Relaxed point defects in AlSe (P63/mmc)

Each is one defect in a periodic cell, named by the atoms that it adds and removes. Nearby atoms may have rearranged, and its site needn't be the most stable one. Unless it was free, the lattice is the bulk crystal's, which may come from another functional.

One Al vacancy (Al27Se28, charge +1, atomic moments summing to 1 μB), relaxed in r2SCAN+rVV10:
55
Lattice="7.492 6.4882 0 -1.873 9.7324 0 0 0 16.4826" pbc="T T T"
Se 3.618 4.216 1.611
Se 1.722 7.498 1.614
Se 5.545 7.484 1.615
Se 5.631 13.962 1.605
Se 3.672 10.798 1.711
Se -0.077 3.927 2.433
Se -0.354 10.91 2.451
Al 5.552 5.332 2.608
Al 3.682 8.53 2.611
Al 1.859 5.387 2.861
Al -0.082 8.532 2.887
Al 1.826 11.885 2.874
Al 5.532 11.894 2.891
Al 0.289 2.383 4.549
Al 5.74 5.385 5.206
Al 3.789 8.717 5.234
Al 2.016 5.518 5.408
Al 0.088 8.672 5.472
Al 1.999 11.998 5.455
Al 5.71 11.99 5.454
Se 5.938 7.753 5.825
Se 0.148 4.256 6.292
Se -0.025 10.978 6.276
Se 3.915 4.456 6.538
Se 3.845 10.807 6.495
Se 2.034 7.662 6.564
Se 5.674 14.145 6.589
Se -0.028 2.161 9.951
Se 1.842 5.407 9.986
Se 5.602 5.414 9.998
Se 3.73 8.65 9.985
Se -0.021 8.654 9.971
Se 1.849 11.892 9.974
Se 5.597 11.893 9.974
Al -0.023 4.308 11.117
Al 3.727 4.324 11.114
Al 1.854 7.574 11.12
Al 5.615 7.581 11.13
Al -0.03 10.82 11.113
Al 3.729 10.815 11.119
Al 5.612 14.054 11.124
Al -0.027 4.304 13.702
Al 3.719 4.316 13.703
Al 1.84 7.576 13.708
Al 5.616 7.578 13.718
Al -0.036 10.816 13.698
Al 3.721 10.815 13.708
Al 5.609 14.048 13.709
Se 1.839 5.402 14.833
Se 5.59 5.402 14.833
Se 3.721 8.646 14.842
Se 1.837 11.889 14.845
Se -0.02 2.161 14.882
Se -0.029 8.662 14.856
Se 5.595 11.883 14.851

One Al vacancy (Al27Se28, charge -1), loosely relaxed in r2SCAN+rVV10:
55
Lattice="7.492 6.4882 0 -1.873 9.7324 0 0 0 16.4826" pbc="T T T"
Se 3.771 4.344 1.625
Se 1.884 7.576 1.563
Se 3.733 10.806 1.605
Se 5.641 14.052 1.608
Se 0.021 4.127 2.189
Se 5.798 7.704 2.194
Se -0.171 10.911 2.185
Al 5.64 5.35 2.84
Al 1.943 5.477 2.833
Al 0.024 8.569 2.832
Al 3.664 8.681 2.836
Al 1.937 11.928 2.84
Al 5.551 11.93 2.835
Al -0.007 2.191 4.107
Al 5.636 5.35 5.388
Al 1.941 5.478 5.391
Al 0.029 8.571 5.399
Al 3.667 8.677 5.391
Al 1.936 11.924 5.392
Al 5.556 11.927 5.39
Se 0.025 4.119 6.034
Se 5.802 7.702 6.032
Se -0.169 10.909 6.049
Se 3.765 4.342 6.601
Se 3.738 10.803 6.619
Se 5.641 14.052 6.613
Se 1.888 7.573 6.665
Se -0.009 2.16 9.881
Se 1.854 5.397 9.927
Se 5.609 5.408 9.928
Se 3.744 8.641 9.931
Se -0.008 8.657 9.929
Se 1.858 11.889 9.924
Se 5.613 11.889 9.925
Al -0.008 4.302 11.067
Al 3.739 4.321 11.067
Al 1.868 7.564 11.068
Al 5.636 7.574 11.067
Al -0.02 10.824 11.066
Al 3.741 10.81 11.067
Al 5.617 14.055 11.067
Al -0.007 4.299 13.649
Al 3.742 4.323 13.649
Al 1.87 7.567 13.648
Al 5.635 7.575 13.649
Al -0.018 10.825 13.649
Al 3.741 10.81 13.649
Al 5.614 14.055 13.649
Se -0.008 2.157 14.835
Se 1.855 5.399 14.785
Se 5.609 5.411 14.791
Se 3.745 8.643 14.787
Se -0.01 8.657 14.785
Se 1.859 11.89 14.793
Se 5.614 11.887 14.79

One Al vacancy (Al27Se28, charge +2, atomic moments summing to 0.5 μB), loosely relaxed in r2SCAN+rVV10:
55
Lattice="7.492 6.4882 0 -1.873 9.7324 0 0 0 16.4826" pbc="T T T"
Al 5.295 12.039 1.202
Se 1.569 7.619 1.46
Se 5.373 7.618 1.47
Se 3.242 10.834 1.482
Se 5.467 14.381 1.461
Se 3.324 4.324 1.559
Al 5.278 5.487 2.511
Al 3.535 8.603 2.55
Se 1.181 1.373 2.719
Se -0.638 4.605 2.769
Al 1.696 5.642 2.878
Al -0.116 8.65 2.874
Al 1.617 12.042 2.9
Al 0.529 1.843 5.076
Al 5.739 5.23 5.059
Al 3.86 8.491 5.111
Al 6.069 11.62 5.062
Al 2.192 5.4 5.39
Al 0.361 8.464 5.379
Al 2.109 11.852 5.382
Se 5.952 7.466 5.993
Se 4.122 10.686 6.129
Se 5.817 13.795 6.089
Se 0.363 4.014 6.24
Se 4.048 4.268 6.519
Se 0.317 10.623 6.546
Se 2.202 7.481 6.636
Se 0.007 2.21 10.043
Se 1.859 5.429 10.099
Se 5.652 5.434 10.094
Se -0.011 8.669 10.081
Se 3.765 8.691 10.098
Se 1.896 11.907 10.086
Se 5.627 11.92 10.05
Al -0.022 4.348 11.223
Al 3.764 4.354 11.18
Al 1.884 7.608 11.196
Al 5.658 7.607 11.21
Al -0.007 10.849 11.189
Al 3.789 10.855 11.228
Al 5.637 14.048 11.235
Al 0.027 4.298 13.829
Al 3.734 4.361 13.753
Al 1.85 7.611 13.774
Al 5.652 7.622 13.79
Al 3.706 10.832 13.826
Al -0.034 10.863 13.763
Al 5.62 14.122 13.835
Se 1.862 5.444 14.907
Se 5.583 5.446 14.915
Se -0.002 8.717 14.932
Se 3.741 8.66 14.914
Se 1.833 11.944 14.904
Se 0.005 2.181 15.013
Se 5.61 11.909 15.079

One Se vacancy (Al28Se27, charge +2), relaxed in r2SCAN+rVV10:
55
Lattice="7.492 6.4882 0 -1.873 9.7324 0 0 0 16.4826" pbc="T T T"
Se 0.03 4.323 1.66
Se 3.774 4.321 1.662
Se 1.903 7.567 1.663
Se 5.646 7.565 1.656
Se 0.03 10.812 1.656
Se 3.772 10.808 1.658
Se 5.647 14.054 1.663
Al 0.023 2.158 2.8
Al 1.898 5.404 2.808
Al 5.641 5.402 2.807
Al 0.023 8.648 2.805
Al 3.77 8.648 2.807
Al 1.897 11.89 2.808
Al 5.639 11.889 2.805
Al 0.025 2.158 5.38
Al 1.891 5.398 5.388
Al 5.645 5.409 5.389
Al 3.774 8.644 5.389
Al 0.023 8.651 5.387
Al 1.891 11.886 5.391
Al 5.647 11.889 5.388
Se 0.027 4.313 6.543
Se 3.776 4.321 6.535
Se 1.901 7.564 6.532
Se 5.656 7.57 6.541
Se 0.022 10.811 6.544
Se 3.777 10.81 6.538
Se 5.649 14.054 6.538
Se 1.82 5.365 9.831
Se -0.05 8.698 9.841
Se 5.58 5.416 9.86
Se 3.75 8.641 9.85
Se 1.863 11.9 9.865
Se 5.617 11.894 9.861
Al 1.841 7.562 10.986
Al 3.699 4.313 11.065
Al 3.767 10.809 11.064
Al 5.584 14.096 11.061
Al 0.405 10.593 11.244
Al -0.022 4.825 11.259
Al 5.174 7.315 11.258
Al 1.848 7.561 13.64
Al 3.724 4.335 13.674
Al 3.724 10.814 13.669
Al 5.594 14.058 13.666
Al -0.013 4.373 13.799
Al 5.562 7.552 13.792
Al 0.01 10.798 13.783
Se -0.027 2.165 14.786
Se 1.882 5.432 14.843
Se 5.597 5.382 14.838
Se -0.026 8.617 14.814
Se 3.681 8.665 14.82
Se 1.87 11.913 14.828
Se 5.565 11.91 14.833

One Se vacancy (Al28Se27, charge -2), loosely relaxed in r2SCAN+rVV10:
55
Lattice="7.492 6.4882 0 -1.873 9.7324 0 0 0 16.4826" pbc="T T T"
Se 0.028 4.315 1.715
Se 3.774 4.311 1.718
Se 1.902 7.555 1.717
Se 5.637 7.552 1.712
Se 0.034 10.793 1.717
Se 3.771 10.795 1.717
Se 5.643 14.038 1.719
Al 0.019 2.141 2.848
Al 1.894 5.39 2.872
Al 5.642 5.389 2.872
Al 0.019 8.626 2.868
Al 3.767 8.635 2.874
Al 1.895 11.881 2.87
Al 5.638 11.87 2.871
Al 0.016 2.144 5.416
Al 1.892 5.39 5.445
Al 5.647 5.396 5.448
Al 0.018 8.624 5.441
Al 1.889 11.894 5.447
Al 5.633 11.87 5.444
Al 3.765 8.644 5.452
Se 0.023 4.303 6.581
Se 3.777 4.324 6.597
Se 1.901 7.555 6.595
Se 5.651 7.569 6.587
Se 0.017 10.804 6.572
Se 3.76 10.807 6.599
Se 5.644 14.038 6.588
Se 5.601 5.564 9.936
Se -0.009 8.614 9.893
Se 1.64 11.89 9.937
Se 5.481 11.914 9.937
Se 1.68 5.241 9.963
Se 3.796 8.559 10.012
Al 3.714 4.354 10.995
Al 1.827 7.469 11.007
Al 6.273 7.937 11.019
Al 3.573 10.773 10.984
Al 5.557 14.117 11.008
Al -0.302 4.024 11.053
Al -0.381 10.763 11.098
Al 5.783 7.681 13.523
Al 0.003 4.333 13.605
Al 3.767 4.367 13.584
Al 1.857 7.563 13.576
Al 3.707 10.848 13.555
Al 0.044 10.855 13.649
Al 5.635 14.099 13.577
Se 5.635 5.494 14.699
Se 3.771 8.661 14.656
Se 5.588 11.92 14.728
Se 1.889 5.427 14.774
Se 0.014 8.654 14.792
Se 1.917 11.964 14.815
Se 0.057 2.223 14.889

One interstitial Al atom (Al29Se28, charge +3), relaxed in r2SCAN+rVV10:
57
Lattice="7.492 6.4882 0 -1.873 9.7324 0 0 0 16.4826" pbc="T T T"
Al 5.618 16.217 -0.002
Se 0.03 4.298 1.617
Se 3.776 4.359 1.622
Se 1.848 7.572 1.611
Se 3.754 10.818 1.586
Se 5.713 7.524 1.69
Se -0.076 10.764 1.661
Se 5.634 14.165 1.687
Al 1.878 5.412 2.807
Al 3.677 8.674 2.761
Al 5.643 11.826 2.757
Al 1.921 11.941 2.757
Al 0.015 2.221 2.914
Al 5.574 5.384 2.923
Al 0.065 8.631 2.915
Al 1.878 5.415 5.396
Al 3.77 8.623 5.373
Al 1.836 11.884 5.372
Al 5.64 11.93 5.367
Al 0.011 2.175 5.483
Al 5.614 5.399 5.489
Al 0.029 8.652 5.487
Se 3.759 10.819 6.429
Se 3.729 4.293 6.538
Se -0.002 4.363 6.538
Se 1.924 7.565 6.554
Se 5.619 7.58 6.564
Se 0.023 10.822 6.582
Se 5.638 14.044 6.563
Se -0.021 2.181 9.916
Se 5.594 5.403 9.9
Se -0.002 8.644 9.916
Se 3.693 8.659 9.928
Se 1.886 11.93 9.942
Se 5.619 11.86 9.943
Se 1.858 5.405 10.051
Al 5.59 7.574 10.994
Al 0.001 10.826 10.993
Al 5.606 14.048 10.997
Al -0.022 4.293 11.113
Al 3.78 4.339 11.108
Al 1.847 7.601 11.107
Al 3.738 10.81 11.084
Al 5.552 7.594 13.566
Al 0.042 10.84 13.558
Al 5.6 14.002 13.564
Al 3.696 4.283 13.723
Al -0.027 4.396 13.723
Al 1.941 7.548 13.719
Al 3.739 10.812 13.674
Se -0.018 2.059 14.794
Se 5.693 5.46 14.82
Se -0.097 8.698 14.79
Se 1.862 5.405 14.895
Se 3.768 8.651 14.869
Se 1.84 11.865 14.857
Se 5.587 11.927 14.864

One interstitial Al atom (Al29Se28, charge -1), loosely relaxed in r2SCAN+rVV10:
57
Lattice="7.492 6.4882 0 -1.873 9.7324 0 0 0 16.4826" pbc="T T T"
Se -0.075 4.31 1.436
Se 2.014 7.508 1.55
Se 0.145 10.828 1.643
Se 3.825 10.836 1.597
Se 3.766 4.334 1.704
Se 5.71 14.107 1.74
Se 5.699 7.482 1.825
Al 1.751 5.28 2.714
Al 0.219 8.6 2.728
Al 0.173 2.266 2.813
Al 3.758 8.698 2.817
Al 1.98 11.911 2.815
Al 5.684 11.894 2.788
Al 4.323 5.981 3.478
Al 5.176 15.805 3.506
Al 0.118 2.075 5.338
Al 1.974 5.384 5.284
Al 3.778 8.499 5.346
Al -0.011 8.641 5.285
Al 1.998 11.816 5.384
Al 5.732 11.754 5.386
Al 5.685 5.407 5.609
Se 0.12 4.261 6.544
Se 1.892 7.51 6.488
Se 0.116 10.749 6.504
Se 3.845 10.722 6.532
Se 5.722 13.939 6.536
Se 3.772 4.233 6.557
Se 5.705 7.616 6.608
Se -0.015 2.191 9.896
Se 1.855 5.438 9.898
Se 5.602 5.434 9.886
Se -0.016 8.681 9.891
Se 3.725 8.683 9.896
Se 1.854 11.923 9.895
Se 5.603 11.927 9.897
Al -0.012 4.354 11.038
Al 3.734 4.355 11.035
Al 1.86 7.601 11.04
Al 5.605 7.598 11.03
Al -0.012 10.841 11.04
Al 3.734 10.847 11.038
Al 5.609 14.091 11.035
Al -0.013 4.356 13.614
Al 3.743 4.357 13.612
Al 1.86 7.606 13.617
Al 5.605 7.593 13.607
Al -0.008 10.844 13.617
Al 3.728 10.849 13.613
Al 5.601 14.104 13.612
Se 1.861 5.436 14.749
Se 5.598 11.938 14.743
Se -0.022 2.186 14.753
Se 5.598 5.442 14.773
Se -0.019 8.684 14.764
Se 3.734 8.684 14.756
Se 1.855 11.931 14.766

One interstitial Se atom (Al28Se29, charge +2), relaxed in r2SCAN+rVV10:
57
Lattice="7.492 6.4882 0 -1.873 9.7324 0 0 0 16.4826" pbc="T T T"
Se 0.258 10.921 1.087
Se 5.495 7.475 1.507
Se 3.736 4.313 1.632
Se 5.531 14.002 1.564
Se 0.004 4.289 1.73
Se 3.765 10.841 1.672
Se 1.867 7.587 1.855
Al 0.092 1.938 2.071
Al -0.115 8.844 2.171
Al 1.909 5.327 2.849
Al 5.582 5.388 2.828
Al 3.829 8.715 2.833
Al 1.835 11.89 2.788
Al 5.608 11.896 2.838
Se -1.279 10.166 4.116
Al 1.905 5.328 5.381
Al 5.584 5.392 5.402
Al 3.829 8.717 5.396
Al 1.835 11.888 5.445
Al 5.61 11.901 5.395
Al -0.113 8.848 6.062
Al 0.094 1.94 6.159
Se 1.866 7.587 6.372
Se 0.001 4.29 6.503
Se 3.735 4.315 6.594
Se 3.769 10.842 6.558
Se 5.496 7.479 6.723
Se 5.532 14.007 6.669
Se 0.258 10.924 7.147
Se 0.018 2.199 9.939
Se 1.901 5.439 9.885
Se 5.651 5.439 9.922
Se 0.021 8.664 9.946
Se 3.764 8.677 9.905
Se 5.655 11.915 9.905
Se 1.926 11.939 10.011
Al 0.046 4.379 11.066
Al 3.772 4.401 11.077
Al 1.918 7.581 11.066
Al 5.633 7.597 11.069
Al 0.027 10.838 11.077
Al 3.818 10.82 11.078
Al 5.635 14.066 11.071
Al 3.769 4.401 13.639
Al 1.92 7.581 13.649
Al 5.629 7.597 13.647
Al 0.029 10.838 13.639
Al 3.819 10.817 13.638
Al 5.637 14.066 13.645
Al 0.047 4.38 13.651
Se 1.929 11.939 14.706
Se 0.017 2.198 14.774
Se 1.901 5.441 14.835
Se 5.65 5.437 14.792
Se 0.025 8.663 14.77
Se 3.762 8.676 14.816
Se 5.654 11.915 14.81

One interstitial Se atom (Al28Se29, charge +4), relaxed in r2SCAN+rVV10:
57
Lattice="7.492 6.4882 0 -1.873 9.7324 0 0 0 16.4826" pbc="T T T"
Se 5.614 16.199 -0.001
Se 0.045 4.26 1.637
Se 3.789 4.375 1.627
Se 1.819 7.563 1.622
Se 3.747 10.814 1.653
Se 5.676 7.535 1.82
Se -0.026 10.782 1.826
Se 5.622 14.098 1.867
Al 1.881 5.406 2.813
Al 3.64 8.653 2.766
Al 5.669 11.784 2.763
Al 1.931 11.987 2.779
Al 0.012 2.224 2.986
Al 5.539 5.375 2.998
Al 0.084 8.607 2.988
Al 1.878 5.419 5.412
Al 3.773 8.581 5.408
Al 1.794 11.916 5.42
Al 5.668 11.96 5.416
Al -0.004 2.182 5.537
Al 0.037 8.649 5.541
Al 5.595 5.4 5.551
Se 3.753 10.818 6.355
Se 3.703 4.301 6.596
Se 0.002 4.381 6.575
Se 1.932 7.555 6.599
Se 5.61 7.586 6.625
Se 0.014 10.824 6.624
Se 5.633 14.049 6.609
Se -0.014 2.178 9.866
Se 5.603 5.404 9.86
Se 0.007 8.642 9.853
Se 3.686 8.668 9.885
Se 5.615 11.843 9.894
Se 1.911 11.924 9.894
Se 1.864 5.409 10.124
Al 5.587 7.581 10.942
Al 0.016 10.825 10.935
Al 5.623 14.038 10.935
Al -0.054 4.268 11.065
Al 3.822 4.313 11.061
Al 1.841 7.645 11.072
Al 3.743 10.807 11.068
Al 5.542 7.628 13.496
Al 0.064 10.854 13.489
Al 5.608 13.985 13.485
Al 3.683 4.237 13.706
Al -0.057 4.434 13.712
Al 1.978 7.568 13.715
Al 3.74 10.818 13.667
Se -0.007 2.13 14.634
Se 5.649 5.439 14.64
Se -0.064 8.684 14.651
Se 1.866 5.407 14.827
Se 1.829 11.846 14.848
Se 5.573 11.961 14.85
Se 3.798 8.661 14.859

One interstitial Se atom (Al28Se29, charge -2), loosely relaxed in r2SCAN+rVV10:
57
Lattice="7.492 6.4882 0 -1.873 9.7324 0 0 0 16.4826" pbc="T T T"
Se -0.025 11.2 1.215
Se 1.944 7.34 1.508
Se 3.995 4.273 1.555
Se 5.693 14.018 1.642
Se -0.064 4.343 1.72
Se 3.613 10.691 1.681
Se 5.653 7.578 1.765
Al 0.163 2.125 2.736
Al 2.059 5.228 2.676
Al 1.695 11.867 2.729
Al 5.456 11.88 2.74
Al 5.744 5.378 2.814
Al 3.613 8.53 2.813
Al 0.129 7.252 3.273
Se 0.473 9.492 3.935
Al 1.657 5.628 5.189
Al 0.108 2.215 5.333
Al 1.773 12.061 5.345
Al 5.682 12.078 5.254
Al 5.596 5.48 5.384
Al 3.644 8.711 5.376
Al 0.097 8.865 6.104
Se -0.041 4.41 6.446
Se 5.65 7.687 6.443
Se 3.705 10.928 6.408
Se 3.696 4.494 6.492
Se 5.57 14.128 6.644
Se 1.982 7.538 6.79
Se -0.007 11.156 6.901
Se 1.837 5.442 9.943
Se 5.585 5.458 9.922
Se 3.712 8.7 9.927
Se 5.589 11.942 9.921
Se -0.045 2.216 9.962
Se -0.034 8.703 9.97
Se 1.853 11.941 9.968
Al -0.037 4.382 11.095
Al 3.728 4.382 11.086
Al 1.859 7.606 11.087
Al 5.576 7.611 11.083
Al -0.03 10.877 11.107
Al 3.74 10.853 11.087
Al 5.575 14.097 11.083
Al -0.041 4.374 13.663
Al 3.739 4.379 13.657
Al 1.846 7.608 13.664
Al 5.574 7.614 13.65
Al -0.03 10.864 13.682
Al 3.738 10.85 13.657
Al 5.59 14.101 13.663
Se -0.058 2.211 14.788
Se 1.843 5.436 14.789
Se 5.598 5.461 14.807
Se -0.034 8.69 14.803
Se 3.708 8.691 14.809
Se 1.864 11.943 14.776
Se 5.584 11.943 14.819

One interstitial Se atom (Al28Se29, charge +1, atomic moments summing to 0.5 μB), loosely relaxed in r2SCAN+rVV10:
57
Lattice="7.492 6.4882 0 -1.873 9.7324 0 0 0 16.4826" pbc="T T T"
Se 0.071 11.045 1.248
Se 5.481 13.951 1.312
Se 1.946 7.573 1.551
Se 3.733 4.356 1.701
Se 3.748 10.854 1.742
Se 0.003 4.328 1.808
Se 5.654 7.549 1.862
Al -0.087 8.75 1.944
Al 0.165 2.069 2.741
Al 5.707 5.283 2.83
Al 1.892 5.477 2.834
Al 3.701 8.693 2.845
Al 1.788 11.899 2.802
Al 5.611 12.019 2.819
Se -0.827 9.309 4.115
Al 5.704 5.288 5.401
Al 1.891 5.479 5.4
Al 3.698 8.697 5.387
Al 1.786 11.9 5.43
Al 5.608 12.023 5.415
Al 0.16 2.085 5.502
Al -0.089 8.757 6.288
Se 0 4.339 6.434
Se 5.652 7.555 6.371
Se 3.732 4.357 6.531
Se 3.746 10.857 6.491
Se 1.943 7.576 6.68
Se 5.481 13.958 6.917
Se 0.067 11.05 6.985
Se -0.001 2.195 9.937
Se 1.886 5.429 9.905
Se 5.625 5.448 9.929
Se 0.013 8.677 9.946
Se 3.759 8.678 9.901
Se 5.638 11.907 9.941
Se 1.904 11.931 9.956
Al 0.033 4.357 11.075
Al 3.76 4.371 11.073
Al 1.912 7.584 11.063
Al 5.623 7.606 11.073
Al 3.774 10.821 11.075
Al 0.016 10.858 11.071
Al 5.619 14.077 11.069
Al 0.032 4.357 13.639
Al 3.758 4.37 13.642
Al 1.911 7.585 13.649
Al 5.62 7.607 13.641
Al 3.775 10.817 13.638
Al 0.018 10.856 13.642
Al 5.622 14.079 13.644
Se 0.001 2.194 14.774
Se 1.885 5.432 14.809
Se 5.625 5.447 14.782
Se 0.015 8.676 14.771
Se 3.756 8.676 14.817
Se 1.907 11.929 14.758
Se 5.637 11.908 14.772

One interstitial Se atom (Al28Se29, charge -1, atomic moments summing to 0.4 μB), loosely relaxed in r2SCAN+rVV10:
57
Lattice="7.492 6.4882 0 -1.873 9.7324 0 0 0 16.4826" pbc="T T T"
Se -0.024 11.127 1.258
Se 1.977 7.404 1.407
Se 5.581 14.011 1.525
Se -0.042 4.347 1.686
Se 3.885 4.316 1.673
Se 5.648 7.599 1.752
Se 3.637 10.737 1.76
Al 0.163 2.128 2.733
Al 1.955 5.352 2.712
Al 5.721 5.415 2.818
Al 3.625 8.543 2.815
Al 1.665 11.858 2.752
Al 5.523 11.903 2.752
Al 0.076 7.463 2.92
Se 0.452 9.435 4.035
Al 0.112 2.21 5.339
Al 1.833 5.564 5.31
Al 5.631 12.034 5.304
Al 5.672 5.492 5.387
Al 3.649 8.663 5.38
Al 1.746 12.001 5.354
Al 0.079 8.837 6.222
Se -0.012 4.427 6.431
Se 3.697 10.894 6.397
Se 3.756 4.459 6.477
Se 5.666 7.682 6.459
Se 5.564 14.082 6.692
Se 2.003 7.525 6.829
Se -0.012 11.151 6.932
Se 1.839 5.433 9.941
Se 5.585 5.459 9.918
Se 3.717 8.701 9.932
Se 5.592 11.939 9.915
Se -0.045 2.214 9.952
Se -0.032 8.703 9.964
Se 1.857 11.94 9.955
Al -0.037 4.376 11.087
Al 3.732 4.376 11.082
Al 1.861 7.601 11.077
Al 5.583 7.61 11.083
Al -0.028 10.883 11.096
Al 3.739 10.858 11.083
Al 5.574 14.094 11.074
Al -0.039 4.365 13.652
Al 3.737 4.37 13.651
Al 1.851 7.606 13.651
Al 5.577 7.607 13.65
Al 3.73 10.848 13.651
Al -0.023 10.864 13.672
Al 5.586 14.097 13.653
Se -0.054 2.204 14.78
Se 1.842 5.434 14.775
Se 5.592 5.453 14.805
Se -0.032 8.685 14.782
Se 3.711 8.69 14.802
Se 1.864 11.942 14.783
Se 5.584 11.935 14.802

Al in place of one Se atom (Al29Se27, charge +1), relaxed in r2SCAN+rVV10:
56
Lattice="7.492 6.4882 0 -1.873 9.7324 0 0 0 16.4826" pbc="T T T"
Se 0.076 4.182 1.781
Se 3.814 4.185 1.813
Se 1.95 7.403 1.821
Se 5.689 7.41 1.756
Se 0.098 10.653 1.755
Se 3.835 10.66 1.821
Se 5.694 13.892 1.837
Al 0.078 1.997 2.862
Al 5.686 5.271 2.939
Al 0.077 8.511 2.936
Al 3.829 8.485 2.939
Al 1.941 11.746 2.928
Al 1.924 5.239 2.963
Al 5.711 11.721 2.967
Al 0.08 1.942 5.434
Al 5.701 5.256 5.515
Al 0.095 8.467 5.506
Al 3.813 8.488 5.516
Al 1.945 11.756 5.498
Al 1.964 5.234 5.566
Al 5.663 11.724 5.569
Se 0.08 10.652 6.627
Se 3.846 4.175 6.676
Se 1.954 7.391 6.688
Se 5.722 7.43 6.652
Se 3.796 10.649 6.667
Se 5.707 13.903 6.659
Se 0.078 4.041 6.757
Al 0.377 2.822 9.204
Se -0.045 8.708 9.809
Se 3.611 8.719 9.833
Se 2.007 12.117 9.825
Se 5.487 12.087 9.804
Se 1.579 5.17 9.943
Se 5.61 5.801 9.907
Al 0.003 11.01 10.686
Al 3.742 4.516 10.999
Al 1.748 7.57 10.973
Al 5.675 8.102 10.981
Al 3.711 10.906 10.986
Al 5.51 14.238 10.979
Al -0.522 4.345 11.219
Al -0.124 11.011 13.363
Al 1.809 7.642 13.539
Al 5.513 14.158 13.549
Al 3.681 4.497 13.556
Al 5.586 7.773 13.565
Al 3.7 10.929 13.565
Al -0.157 4.46 13.755
Se -0.077 8.834 14.533
Se 1.755 12.013 14.578
Se 1.786 5.529 14.745
Se 5.546 5.586 14.677
Se 3.652 8.766 14.692
Se -0.025 2.256 14.762
Se 5.462 12.063 14.836

Al in place of one Se atom (Al29Se27, charge +3), relaxed in r2SCAN+rVV10:
56
Lattice="7.492 6.4882 0 -1.873 9.7324 0 0 0 16.4826" pbc="T T T"
Se 0.043 4.374 1.72
Se 5.625 7.545 1.729
Se 0.086 10.794 1.723
Se 3.789 4.329 1.841
Se 1.919 7.569 1.85
Se 3.794 10.815 1.828
Se 5.667 14.051 1.842
Al 0.041 2.167 2.709
Al 1.888 5.39 2.944
Al 5.665 5.427 2.941
Al 3.808 8.646 2.939
Al 0.038 8.677 2.936
Al 1.897 11.888 2.935
Al 5.677 11.873 2.945
Al 0.042 2.164 5.254
Al 1.962 5.407 5.539
Al 5.709 5.374 5.534
Al 0.029 8.577 5.523
Al 3.756 8.681 5.537
Al 5.609 11.856 5.548
Al 1.938 11.957 5.53
Se -0.031 10.851 6.62
Se 0.057 4.196 6.674
Se 3.826 4.355 6.71
Se 1.922 7.561 6.701
Se 5.779 7.627 6.662
Se 3.748 10.807 6.718
Se 5.675 14.015 6.708
Al 0.129 2.086 8.406
Se 1.791 5.357 9.817
Se 5.616 5.423 9.834
Se 3.764 8.595 9.847
Se -0.058 8.676 9.829
Se 5.62 11.837 9.847
Se 1.821 11.922 9.851
Al -0.101 10.865 10.943
Al 3.703 4.348 11.012
Al 1.82 7.563 10.983
Al 3.713 10.781 11.003
Al 5.597 14.05 11.011
Al 5.479 7.461 11.128
Al -0.025 4.529 11.159
Al 3.699 4.365 13.59
Al 1.827 7.553 13.568
Al 3.703 10.811 13.572
Al -0.109 10.856 13.578
Al 5.572 14.038 13.588
Al -0.043 4.312 13.746
Al 5.613 7.583 13.722
Se 5.583 5.391 14.748
Se -0.047 8.675 14.657
Se 3.679 8.655 14.713
Se 1.802 11.898 14.651
Se -0.033 2.162 14.84
Se 1.837 5.431 14.771
Se 5.54 11.896 14.759

Al in place of one Se atom (Al29Se27, charge -1), loosely relaxed in r2SCAN+rVV10:
56
Lattice="7.492 6.4882 0 -1.873 9.7324 0 0 0 16.4826" pbc="T T T"
Se 0.028 4.318 1.666
Se 3.775 4.323 1.693
Se 1.903 7.568 1.688
Se 5.654 7.571 1.663
Se 0.023 10.814 1.666
Se 3.774 10.809 1.687
Se 5.648 14.056 1.689
Al 0.022 2.16 2.821
Al 1.889 5.401 2.826
Al 5.644 5.415 2.824
Al 3.778 8.644 2.826
Al 0.024 8.656 2.824
Al 1.891 11.887 2.825
Al 5.646 11.888 2.824
Al 0.024 2.162 5.4
Al 1.89 5.398 5.403
Al 5.645 5.416 5.402
Al 3.778 8.648 5.405
Al 0.021 8.659 5.402
Al 1.889 11.889 5.403
Al 5.647 11.888 5.403
Se 3.777 4.324 6.534
Se 1.9 7.568 6.53
Se 3.774 10.815 6.539
Se 5.647 14.056 6.534
Se 0.027 4.317 6.559
Se 5.656 7.574 6.559
Se 0.022 10.817 6.558
Se 1.938 5.425 9.83
Se 5.556 5.406 9.849
Se -0.052 8.592 9.85
Se 3.615 8.702 9.805
Se 1.91 11.9 9.827
Se 5.563 11.988 9.84
Al 3.745 4.301 11.033
Al 1.827 7.547 11.038
Al 0.192 10.695 11.04
Al 3.755 10.808 11.008
Al 5.567 14.104 11.04
Al -0.002 4.738 11.081
Al 5.249 7.459 11.079
Al -0.094 2.236 11.426
Al 3.781 4.3 13.624
Al 0.022 4.607 13.577
Al 5.327 7.404 13.582
Al 1.87 7.518 13.603
Al 0.252 10.626 13.56
Al 3.726 10.78 13.607
Al 5.622 14.026 13.618
Se -0.018 2.145 14.179
Se 1.946 5.389 14.849
Se -0.017 8.564 14.841
Se 1.9 11.889 14.841
Se 5.571 11.876 14.82
Se 5.622 5.356 14.856
Se 3.681 8.674 14.857
